Relaxed surfaces of CdSiP2 (I-42d)

Miller indices refer to the conventional cell with roughly a = 5.7 Å, c = 10.4 Å. A slab's termination, or an adsorbate's site, needn't be the most stable one. Unless it was free, the lattice is the bulk crystal's, which may come from another functional.

A (102) slab (12 Cd, 24 P and 12 Si atoms), relaxed in r2SCAN+rVV10:
48
Lattice="5.6792 0 0 0 15.429 0 0 0 24.3398" pbc="T T F"
P 4.277 2.202 6.884
P 4.569 5.747 7.145
P 3.837 13.433 7.125
P 4.173 9.303 7.466
Cd 5.396 11.577 7.748
Cd 5.306 15.415 7.658
Si 5.339 3.78 7.826
Si 5.415 7.589 8.009
Cd 2.985 1.719 9.122
Si 2.98 13.324 9.145
Cd 2.919 5.585 9.169
P 1.535 7.696 9.213
P 1.267 3.66 9.349
Si 2.897 9.513 9.302
P 1.736 11.415 9.262
P 1.513 15.059 9.384
P 4.316 13.373 11.002
P 4.609 1.588 11.161
P 4.073 9.344 11.225
Cd 0.102 11.273 11.236
Si 0.106 15.077 11.167
Si 0.103 3.511 11.275
P 4.34 5.246 11.308
Cd 0.043 7.397 11.333
Cd 2.882 1.437 13.006
P 1.5 3.588 13.032
Si 2.942 5.323 13.065
Cd 2.942 12.99 13.104
P 1.233 14.918 13.115
P 1.77 7.246 13.179
Si 2.945 9.186 13.173
P 1.476 10.89 13.338
P 4.107 5.174 14.991
P 4.353 9.204 14.956
Si 0.057 14.75 15.037
P 4.375 1.138 15.127
P 4.576 12.848 15.078
Cd 0.079 3.249 15.171
Cd 0.145 7.115 15.218
Si 0.141 10.939 15.195
Si 2.576 1.245 16.331
Si 2.499 5.054 16.514
Cd 2.556 12.686 16.592
Cd 2.466 8.848 16.681
P 1.334 14.96 16.874
P 1.729 3.087 17.195
P 0.998 10.829 17.215
P 1.438 6.632 17.456

A (103) slab (8 Cd, 16 P and 8 Si atoms), relaxed in r2SCAN+rVV10 with the first 12 atoms held:
32
Lattice="5.6792 0 0 -2.8396 9.9915 0 0 0 25.8798" pbc="T T F"
P 1.42 4.707 11.035
Cd 2.84 6.821 11.271
P 1.161 8.713 11.642
Cd 0 0.614 12.012
P 4.259 2.728 12.248
Si 0 4.4 12.754
P -1.161 6.292 13.125
Si 0 8.185 13.496
P -1.42 9.857 14.003
Cd 2.84 1.979 14.238
P 1.161 3.871 14.609
Cd 2.84 5.764 14.98
P 2.269 5.234 7.467
P 1.335 9.128 7.883
Si 2.656 7.318 8.235
Cd 5.277 1.392 8.507
P 3.721 3.792 8.517
Cd 0.111 5.18 8.931
P -1.186 7.387 9.35
Si 0.037 9.214 9.759
P 1.677 1.155 10.03
Si 2.849 3.091 10.508
P 1.463 7.899 15.178
Si 2.934 9.519 15.825
P 4.528 1.417 16.079
Si -0.044 3.319 16.508
P -1.408 5.055 17.047
Cd -0.13 7.272 17.077
Cd 2.501 0.981 17.544
Si 2.187 5.173 17.817
P -1.867 8.993 17.775
P 1.356 3.154 18.214

A (110) slab (10 Cd, 20 P and 10 Si atoms), relaxed in r2SCAN+rVV10 with the first 16 atoms held:
40
Lattice="6.5868 0 0 -1.6902 6.3663 0 0 0 32.8176" pbc="T T F"
P 2.75 5.716 13.214
Si 0 0 13.397
Cd 2.448 3.183 13.397
P 0.078 2.242 13.58
P -0.767 5.425 15.222
Cd 3.293 0 15.405
Si -0.845 3.183 15.405
P 3.595 2.533 15.588
P 0.301 2.533 17.23
Cd 0 0 17.413
Si 2.448 3.183 17.413
P 2.526 5.425 17.596
P 3.371 2.242 19.237
Si 3.293 0 19.421
Cd -0.845 3.183 19.421
P -0.544 5.716 19.604
P -0.855 5.523 6.87
P 3.486 2.748 7.422
Cd 2.99 0.209 7.68
Si 5.512 3.626 7.821
P 0.286 2.501 9.164
Si 2.435 3.211 9.345
Cd 4.912 6.304 9.253
P 2.527 5.448 9.598
P 3.348 2.266 11.194
Si 3.287 0.024 11.409
Cd 5.726 3.177 11.399
P -0.555 5.729 11.542
P 2.738 5.729 21.275
Si -0.006 0.024 21.409
Cd 2.433 3.177 21.419
P 0.054 2.266 21.623
P -0.766 5.448 23.22
Si 5.728 3.211 23.472
Cd 1.618 6.304 23.564
P 3.579 2.501 23.654
Si 2.218 3.626 24.996
Cd 6.283 0.209 25.137
P 0.193 2.748 25.396
P 2.438 5.523 25.947
